Relaxed structures from a DFT study of F on O's site in amorphous In-Ga-Zn oxide (In:Ga:Zn = 1:1:2)

They can include metastable forms and reference structures, such as a clean host or a free molecule. Learned potentials proposed many of the starting structures, and made any amorphous part.

A periodic cell (FGa18In18O89Zn36, charge +1), relaxed in r2SCAN:
162
Lattice="12.9094 0 0 0 12.9094 0 0 0 12.9094" pbc="T T T"
Ga 9.521 0.114 0.075
O 6.046 6.033 0.092
O 7.441 8.925 0.056
Ga 7.632 2.734 0.197
O 4.323 3.552 0.247
Ga 9.216 8.417 0.21
O 2.781 10.389 0.345
O 6.507 1.317 0.361
In 11.092 5.595 0.54
O 2.687 7.158 0.508
Zn 3.933 11.874 0.467
O 0.327 4.834 0.552
Ga 3.593 8.784 0.626
O 9.256 6.665 0.683
O 0.801 0.074 0.812
O 5.851 11.637 0.769
O 3.612 0.75 1.221
Zn 7.6 5.894 1.165
Zn 12.317 11.809 1.335
Ga 11.86 8.468 1.397
Zn 6.373 9.855 1.382
O 10.249 9.297 1.482
In 0.989 6.681 1.56
O 10.913 3.835 1.677
O 7.662 3.888 1.679
O 9.092 12.272 1.653
Zn 5.29 1.458 1.939
Ga 1.948 0.788 2.028
In 3.219 4.045 1.962
O 4.796 8.878 1.981
O 1.646 2.608 2.121
O 0.623 8.739 2.069
Zn 7.209 12.34 2.079
In 12.89 3.778 2.438
O 11.781 6.717 2.408
Zn 9.369 4.019 2.727
O 1.677 5.25 2.926
O 4.427 5.502 2.946
O 7.396 10.478 2.947
Zn 6.113 4.443 2.977
O 6.961 6.393 2.97
In 9.511 10.554 3.026
O 11.873 11.036 3.032
O 4.602 2.882 3.067
O 6.576 0.804 3.232
In 5.102 7.41 3.382
O 2.037 12.864 3.638
O 12.103 1.244 3.833
Zn 0.189 9.518 3.776
Zn 8.377 7.215 3.877
O 9.135 2.674 4.237
O 9.401 5.523 4.15
O 9.437 8.711 4.325
Ga 11.575 12.408 4.277
Ga 7.524 1.764 4.422
O 12.191 4.315 4.357
Zn 2.938 5.592 4.407
In 11.487 6.341 4.481
O 9.812 12.037 4.498
Zn 6.457 10.252 4.621
O 6.569 3.447 4.737
Zn 2.998 11.528 4.664
Zn 0.981 0.961 4.818
O 1.63 10.131 4.841
Ga 4.653 2.935 4.936
O 6.074 8.385 4.934
In 11.139 2.688 4.979
O 3.474 7.322 5.003
O 4.928 11.429 4.962
O 12.801 7.986 5.148
Zn 8.253 4.332 5.221
O 3.36 4.094 5.459
Zn 1.869 8.279 5.621
Ga 5.555 0.023 5.819
O 12.539 12.333 5.846
O 7.335 0.628 5.864
O 4.525 1.49 5.977
Ga 9.002 9.016 6.106
O 7.837 10.484 6.14
Zn 8.791 12.261 6.086
O 1.205 2.023 6.288
Zn 0.866 10.94 6.464
O 11.033 6.33 6.553
In 4.862 8.027 6.582
O 2.593 11.966 6.72
Zn 2.127 3.595 6.804
O 8.233 7.466 6.793
O 10.845 2.15 6.899
O 8.862 4.302 7.018
O 3.089 9.219 7.01
O 10.507 9.317 7.131
Ga 9.379 6.084 7.244
Zn 11.585 0.376 7.296
In 12.099 7.967 7.389
Zn 1.892 0.714 7.509
Ga 3.927 10.918 7.532
O 5.405 12.227 7.593
O 1.12 7.218 7.727
O 9.812 12.566 7.696
O 5.763 6.561 7.816
O 5.418 9.621 7.931
Zn 6.89 10.843 7.861
Ga 9.845 3.137 8.057
O 0.313 10.078 8.135
O 3.195 4.928 8.247
Zn 10.255 10.656 8.403
O 0.129 0.543 8.565
Zn 5.157 0.971 8.615
O 1.202 3.58 8.603
Zn 7.401 7.261 8.677
Zn 1.289 5.574 8.766
In 1.946 8.878 8.796
Ga 4.477 5.982 8.932
O 3.126 0.933 9.034
O 5.222 2.833 9.141
O 9.035 6.161 9.065
O 8.355 10.803 9.074
O 11.069 3.962 9.177
Zn 12.86 2.357 9.273
O 3.647 7.644 9.416
O 3.308 10.79 9.387
Zn 12.896 11.657 9.36
O 9.043 2.212 9.515
In 3.207 3.193 9.549
O 11.768 7.07 9.458
In 8.79 12.898 9.544
O 6.781 0.667 9.884
Ga 10.627 5.713 9.864
O 11.054 11.523 9.906
Zn 6.944 2.626 10.001
In 4.921 9.345 10.021
O 6.825 8.206 10.233
Ga 2.917 12.45 10.251
O 4.391 5.336 10.718
O 1.235 5.756 10.773
O 6.047 10.844 10.847
O 1.435 8.669 10.863
O 1.203 12.044 10.926
Zn 12.829 7.403 11.018
In 7.919 9.979 10.96
In 10.41 2.933 11.122
O 12.383 2.262 11.197
O 2.266 2.736 11.337
In 2.913 6.922 11.333
O 4.078 0.075 11.589
O 6.972 3.668 11.63
O 10.499 4.959 11.552
O 9.782 9.252 11.576
O 8.531 12.211 11.601
Zn 10.899 10.805 11.653
Zn 0.939 4.033 11.81
In 6.28 12.681 11.783
O 4.454 8.409 11.904
Zn 1.426 10.314 11.919
Zn 0.07 0.587 11.995
Zn 6.275 7.598 12.017
Ga 5.411 4.598 12.089
Zn 3.542 1.837 12.445
O 9.272 1.958 12.614
O 11.266 12.489 12.669
O 12.141 7.381 12.817
F 12.519 10.171 12.838

A periodic cell (FGa18In18O89Zn36, charge +1), relaxed in HSE06:
162
Lattice="12.9094 0 0 0 12.9094 0 0 0 12.9094" pbc="T T T"
Ga 9.515 0.119 0.065
O 6.068 6.041 0.084
O 7.437 8.927 0.061
Ga 7.631 2.739 0.184
O 4.291 3.589 0.246
Ga 9.205 8.419 0.212
O 6.49 1.337 0.335
O 2.79 10.396 0.355
In 11.092 5.584 0.533
O 2.672 7.186 0.494
Zn 3.934 11.894 0.465
O 0.34 4.847 0.557
Ga 3.596 8.794 0.631
O 9.269 6.669 0.681
O 0.776 0.091 0.832
O 5.851 11.652 0.767
O 3.597 0.771 1.214
Zn 7.61 5.897 1.166
Zn 12.31 11.796 1.338
Ga 11.829 8.417 1.431
Zn 6.365 9.866 1.382
O 10.239 9.278 1.496
In 0.995 6.687 1.554
O 9.089 12.264 1.636
O 10.939 3.847 1.688
O 7.675 3.89 1.668
Zn 5.286 1.464 1.933
Ga 1.938 0.803 2.027
In 3.228 4.042 1.985
O 4.802 8.86 1.98
O 1.644 2.624 2.137
O 0.593 8.716 2.076
Zn 7.215 12.34 2.083
In 12.904 3.808 2.44
O 11.783 6.688 2.425
Zn 9.38 4.005 2.724
O 1.69 5.264 2.915
O 4.436 5.509 2.949
O 7.395 10.482 2.944
Zn 6.126 4.452 2.983
O 6.969 6.396 2.977
In 9.499 10.551 3.02
O 11.864 11.026 3.039
O 4.611 2.892 3.075
O 6.6 0.835 3.203
In 5.114 7.409 3.386
O 2.047 12.874 3.629
O 12.076 1.222 3.849
Zn 0.183 9.509 3.78
Zn 8.405 7.195 3.881
O 9.14 2.674 4.243
O 9.421 5.512 4.156
O 9.422 8.725 4.325
Ga 11.557 12.387 4.283
Ga 7.524 1.771 4.419
O 12.2 4.296 4.364
Zn 2.954 5.594 4.407
In 11.509 6.316 4.499
O 9.8 12.019 4.492
Zn 6.463 10.249 4.622
Zn 3.004 11.525 4.648
O 6.579 3.452 4.738
Zn 0.951 0.935 4.808
O 1.633 10.125 4.83
Ga 4.665 2.944 4.943
O 6.047 8.392 4.94
O 4.941 11.45 4.926
In 11.138 2.676 4.973
O 3.479 7.322 5.005
Zn 8.268 4.326 5.233
O 12.803 7.965 5.155
O 3.369 4.098 5.465
Zn 1.875 8.283 5.608
Ga 5.557 0.02 5.815
O 7.336 0.62 5.842
O 12.524 12.316 5.844
O 4.559 1.503 5.982
Ga 9.011 9.01 6.107
O 7.844 10.476 6.149
Zn 8.793 12.256 6.087
O 1.23 1.994 6.272
Zn 0.873 10.936 6.455
O 11.028 6.335 6.558
In 4.853 8.03 6.581
O 2.608 11.948 6.706
Zn 2.11 3.578 6.779
O 8.24 7.461 6.788
O 10.844 2.156 6.891
O 8.865 4.309 7.028
O 3.089 9.209 7.016
O 10.505 9.301 7.148
Zn 11.582 0.377 7.301
Ga 9.38 6.087 7.256
In 12.092 7.957 7.402
Zn 1.906 0.69 7.497
Ga 3.924 10.911 7.543
O 5.403 12.221 7.58
O 9.801 12.571 7.712
O 5.74 6.575 7.819
O 1.097 7.208 7.752
O 5.405 9.621 7.934
Zn 6.884 10.829 7.853
Ga 9.85 3.139 8.056
O 0.334 10.056 8.118
O 3.194 4.931 8.272
Zn 10.234 10.652 8.416
O 0.151 0.504 8.543
Zn 5.154 0.974 8.601
O 1.213 3.558 8.59
Zn 7.388 7.256 8.677
Zn 1.294 5.559 8.778
In 1.944 8.86 8.787
Ga 4.467 5.997 8.945
O 3.129 0.93 9.033
O 5.213 2.842 9.125
O 9.021 6.172 9.069
O 8.338 10.82 9.085
O 11.035 3.986 9.184
Zn 0.02 2.296 9.302
O 3.648 7.664 9.421
O 3.32 10.798 9.391
Zn 0.01 11.627 9.356
In 8.753 0.001 9.532
O 9.042 2.205 9.504
In 3.21 3.183 9.521
O 11.742 7.074 9.48
O 6.764 0.679 9.884
Ga 10.602 5.717 9.881
O 11.092 11.472 9.901
Zn 6.929 2.642 9.994
In 4.923 9.359 10.022
O 6.818 8.226 10.227
Ga 2.924 12.452 10.253
O 4.406 5.388 10.735
O 1.257 5.785 10.777
O 1.435 8.675 10.851
O 6.047 10.848 10.863
O 1.22 12.038 10.927
Zn 12.825 7.415 11.024
In 7.91 9.986 10.961
In 10.412 2.926 11.1
O 12.338 2.188 11.159
O 2.276 2.761 11.311
In 2.92 6.958 11.329
O 4.08 0.087 11.587
O 6.949 3.671 11.631
O 10.491 4.941 11.561
O 9.755 9.263 11.585
Zn 10.907 10.792 11.649
O 8.524 12.237 11.582
Zn 1.028 4.1 11.833
In 6.277 12.688 11.781
O 4.45 8.432 11.903
Zn 1.436 10.31 11.926
Zn 0.036 0.553 12.005
Zn 6.265 7.614 12.014
Ga 5.404 4.618 12.098
Zn 3.545 1.856 12.438
O 9.271 1.966 12.604
O 11.248 12.47 12.679
O 12.133 7.367 12.831
F 12.529 10.175 12.827

A periodic cell (FGa18In18O89Zn36, charge -1), relaxed in r2SCAN:
162
Lattice="12.9094 0 0 0 12.9094 0 0 0 12.9094" pbc="T T T"
O 6.05 6.071 0.112
O 7.477 8.944 0.06
Ga 7.598 2.713 0.162
Ga 9.269 8.446 0.16
O 4.361 3.577 0.334
O 2.772 10.366 0.334
O 6.412 1.341 0.357
In 11.103 5.55 0.468
O 2.697 7.144 0.519
Zn 3.928 11.854 0.47
O 0.356 4.841 0.59
O 9.274 6.662 0.552
Ga 3.601 8.77 0.618
O 0.717 0.078 0.821
O 5.849 11.635 0.786
O 3.583 0.721 1.248
Zn 7.635 5.927 1.151
Ga 11.888 8.458 1.343
Zn 12.248 11.74 1.256
Zn 6.393 9.859 1.389
O 10.255 9.233 1.525
O 7.641 3.904 1.648
In 1.004 6.659 1.586
O 9.143 12.248 1.619
O 10.921 3.836 1.67
Ga 1.895 0.768 2.017
Zn 5.266 1.425 1.976
In 3.2 4.029 1.997
O 4.808 8.875 1.975
Zn 7.262 12.346 2.042
O 0.641 8.724 2.053
O 1.628 2.595 2.158
O 11.801 6.705 2.381
In 12.878 3.779 2.451
Zn 9.356 4.033 2.67
Zn 6.111 4.413 2.92
O 1.696 5.247 2.976
O 4.453 5.484 2.971
O 6.994 6.432 2.953
O 7.421 10.481 2.952
In 9.539 10.56 3.022
O 11.886 11.043 3.021
O 4.579 2.855 3.097
O 6.623 0.805 3.208
In 5.124 7.405 3.374
O 2.033 12.877 3.646
Zn 0.215 9.538 3.75
O 12.111 1.278 3.834
Zn 8.379 7.285 3.894
O 9.416 5.581 4.068
O 9.131 2.7 4.181
Ga 11.594 12.431 4.261
Ga 7.545 1.768 4.417
O 12.18 4.333 4.369
Zn 2.97 5.583 4.445
O 9.456 8.757 4.392
In 11.499 6.379 4.453
O 9.829 12.061 4.485
Zn 6.504 10.259 4.641
O 6.577 3.453 4.715
Zn 3.03 11.562 4.667
Zn 0.979 0.975 4.835
O 1.665 10.152 4.815
O 6.105 8.383 4.927
In 11.109 2.709 4.973
Ga 4.668 2.935 4.957
O 3.51 7.324 5
O 4.965 11.438 4.958
Zn 8.244 4.403 5.117
O 12.844 8.014 5.122
O 3.383 4.091 5.509
Zn 1.907 8.31 5.591
Ga 5.606 0.013 5.844
O 12.565 12.361 5.827
O 7.385 0.623 5.856
O 4.568 1.476 5.975
Zn 8.857 12.252 6.118
Ga 9.045 9.071 6.188
O 7.842 10.51 6.178
O 1.252 2.009 6.321
Zn 0.879 10.957 6.45
O 11.039 6.44 6.511
In 4.913 8.026 6.59
O 2.631 11.951 6.71
O 8.234 7.518 6.834
O 10.746 2.095 6.851
Zn 2.135 3.589 6.864
O 8.956 4.388 6.856
O 3.136 9.2 6.999
Ga 9.407 6.14 7.229
Zn 11.589 0.384 7.341
O 10.501 9.368 7.273
In 12.124 8.026 7.405
Zn 1.886 0.667 7.54
Ga 3.959 10.909 7.54
O 5.432 12.225 7.61
O 9.878 12.48 7.718
O 5.761 6.534 7.838
O 1.111 7.181 7.752
O 5.468 9.628 7.936
Zn 6.948 10.874 7.94
Ga 9.769 3.167 7.985
O 0.341 10.019 8.07
O 3.115 4.925 8.27
O 0.169 0.403 8.577
Zn 5.145 0.966 8.649
Zn 10.361 10.735 8.633
O 1.143 3.493 8.669
Zn 7.417 7.239 8.711
Zn 1.188 5.523 8.806
In 1.965 8.851 8.781
Ga 4.443 5.948 8.924
O 5.13 2.874 9.04
O 9.05 6.118 9.047
O 3.124 0.891 9.06
O 11.073 3.888 9.092
O 8.421 10.914 9.147
Zn 12.752 2.223 9.334
O 8.658 2.507 9.271
O 11.782 6.95 9.444
O 3.659 7.633 9.41
O 3.306 10.761 9.379
Zn 12.676 11.571 9.45
In 8.802 0.235 9.552
In 3.143 3.157 9.563
Ga 10.631 5.585 9.848
O 6.723 0.73 9.917
Zn 6.848 2.78 9.88
In 4.935 9.322 10.017
O 10.672 0.887 10.164
O 6.862 8.233 10.241
Ga 2.874 12.41 10.266
O 4.402 5.358 10.73
O 1.234 5.722 10.805
O 6.007 10.848 10.841
O 1.439 8.631 10.855
O 1.162 12 10.922
In 10.431 2.736 11.042
Zn 12.828 7.359 10.99
In 7.923 10.078 11.004
Zn 11.073 10.809 11.219
O 12.575 2.423 11.339
In 2.907 6.9 11.334
O 2.4 2.798 11.42
O 10.511 4.798 11.519
O 4.039 0.036 11.61
O 6.898 3.667 11.632
O 9.813 9.355 11.562
O 8.41 12.197 11.636
Zn 0.886 3.958 11.814
In 6.251 12.701 11.773
O 4.461 8.39 11.901
Zn 1.4 10.283 11.91
Zn 12.883 0.603 11.975
Zn 6.31 7.617 12.014
Ga 5.391 4.627 12.13
Zn 3.611 1.83 12.49
O 11.256 12.35 12.56
O 9.23 1.924 12.658
O 12.109 7.356 12.772
F 12.51 10.087 12.842
Ga 9.534 0.056 12.898

A periodic cell (FGa18In18O89Zn36, charge -1), relaxed in HSE06:
162
Lattice="12.9094 0 0 0 12.9094 0 0 0 12.9094" pbc="T T T"
Ga 7.566 2.714 0.139
O 6.1 6.064 0.054
O 7.482 8.951 0.055
Ga 9.27 8.467 0.162
O 6.341 1.384 0.301
O 4.374 3.619 0.326
O 2.794 10.35 0.339
In 11.111 5.586 0.514
O 2.696 7.153 0.504
Zn 3.93 11.856 0.497
O 0.359 4.864 0.599
O 9.29 6.692 0.58
Ga 3.623 8.758 0.613
O 5.859 11.651 0.814
O 0.724 0.091 0.865
Zn 7.645 5.928 1.137
O 3.587 0.727 1.268
Ga 11.895 8.463 1.35
Zn 12.23 11.768 1.251
Zn 6.402 9.864 1.389
O 10.265 9.235 1.531
O 7.651 3.906 1.622
In 1.02 6.67 1.579
O 9.166 12.218 1.611
O 10.955 3.841 1.667
Ga 1.908 0.797 2.04
Zn 5.274 1.43 1.981
In 3.23 4.042 1.994
O 4.83 8.848 1.964
O 0.646 8.716 2.053
Zn 7.29 12.326 2.071
O 1.646 2.625 2.153
In 12.906 3.807 2.449
O 11.824 6.713 2.395
Zn 9.369 3.98 2.647
Zn 6.131 4.424 2.915
O 7.01 6.443 2.946
O 1.726 5.263 2.952
O 4.475 5.504 2.962
O 7.437 10.473 2.96
In 9.551 10.551 3.028
O 11.896 11.056 3.019
O 6.698 0.867 3.137
O 4.601 2.88 3.096
In 5.15 7.409 3.383
O 2.049 0.013 3.669
Zn 0.23 9.555 3.739
Zn 8.448 7.255 3.848
O 12.108 1.287 3.865
O 9.456 5.563 4.037
O 9.155 2.696 4.191
Ga 11.603 12.435 4.261
Ga 7.557 1.778 4.417
O 12.21 4.338 4.363
Zn 2.994 5.589 4.431
O 9.46 8.758 4.389
In 11.531 6.37 4.459
O 9.849 12.039 4.481
Zn 6.503 10.259 4.646
O 6.606 3.465 4.708
Zn 3.04 11.591 4.671
O 1.68 10.17 4.798
Zn 0.969 0.993 4.865
O 6.071 8.397 4.944
O 4.98 11.469 4.931
In 11.122 2.736 4.981
Ga 4.694 2.958 4.956
O 3.514 7.332 4.993
Zn 8.276 4.409 5.118
O 12.862 8.018 5.121
O 3.427 4.121 5.513
Zn 1.924 8.334 5.554
O 7.383 0.587 5.802
O 12.582 12.358 5.818
Ga 5.603 0.019 5.857
O 4.6 1.495 5.954
Zn 8.856 12.235 6.101
Ga 9.046 9.046 6.184
O 7.851 10.488 6.183
O 1.329 2.015 6.344
Zn 0.895 10.953 6.444
O 11.048 6.473 6.499
In 4.887 8.027 6.592
O 2.633 11.948 6.724
O 9.069 4.399 6.812
O 8.246 7.495 6.836
O 10.864 2.141 6.869
Zn 2.171 3.61 6.874
O 3.119 9.194 7.008
Ga 9.436 6.14 7.244
Zn 11.586 0.372 7.317
O 10.49 9.342 7.286
In 12.129 8.032 7.397
Zn 1.86 0.653 7.577
Ga 3.942 10.905 7.562
O 5.415 12.223 7.609
O 9.879 12.476 7.7
O 5.712 6.529 7.827
O 1.073 7.17 7.801
O 5.444 9.626 7.936
Zn 6.93 10.861 7.92
Ga 9.733 3.101 7.97
O 0.351 10.004 8.061
O 3.062 4.898 8.285
O 0.135 0.39 8.596
Zn 10.318 10.741 8.615
Zn 5.114 0.954 8.684
O 1.085 3.479 8.715
Zn 7.387 7.211 8.693
O 8.355 2.314 8.792
Zn 1.13 5.501 8.843
In 1.958 8.828 8.782
Ga 4.4 5.926 8.912
O 9.019 6.099 9.048
O 3.097 0.859 9.093
O 5.046 2.869 9.057
O 8.386 10.964 9.145
O 10.92 3.828 9.194
Zn 12.649 2.215 9.328
O 3.648 7.629 9.406
O 3.308 10.745 9.395
Zn 12.697 11.537 9.437
In 8.731 0.282 9.486
O 11.758 6.874 9.468
In 3.072 3.116 9.575
Zn 6.806 2.764 9.833
Ga 10.569 5.555 9.89
O 6.655 0.714 9.972
In 4.936 9.313 10.014
O 10.535 1.071 10.103
O 6.868 8.249 10.213
Ga 2.879 12.383 10.297
O 4.405 5.383 10.721
O 1.25 5.717 10.834
O 1.428 8.618 10.848
O 5.995 10.816 10.888
O 1.17 11.977 10.943
Zn 12.823 7.33 10.992
In 7.92 10.095 10.99
In 10.521 2.756 11.229
Zn 11.055 10.832 11.221
In 2.912 6.904 11.328
O 12.603 2.396 11.379
O 2.42 2.784 11.457
O 4.031 0.011 11.636
O 6.91 3.662 11.58
O 10.498 4.813 11.587
O 9.796 9.373 11.562
O 8.403 12.208 11.63
Zn 0.922 3.955 11.845
In 6.243 12.678 11.795
O 4.462 8.379 11.889
Zn 1.406 10.251 11.931
Zn 0.058 0.579 11.998
Zn 6.322 7.638 11.993
Ga 5.407 4.634 12.092
Zn 3.677 1.833 12.501
O 11.256 12.393 12.537
O 9.216 1.921 12.715
O 12.112 7.367 12.783
Ga 9.521 0.046 12.895
F 12.509 10.11 12.862
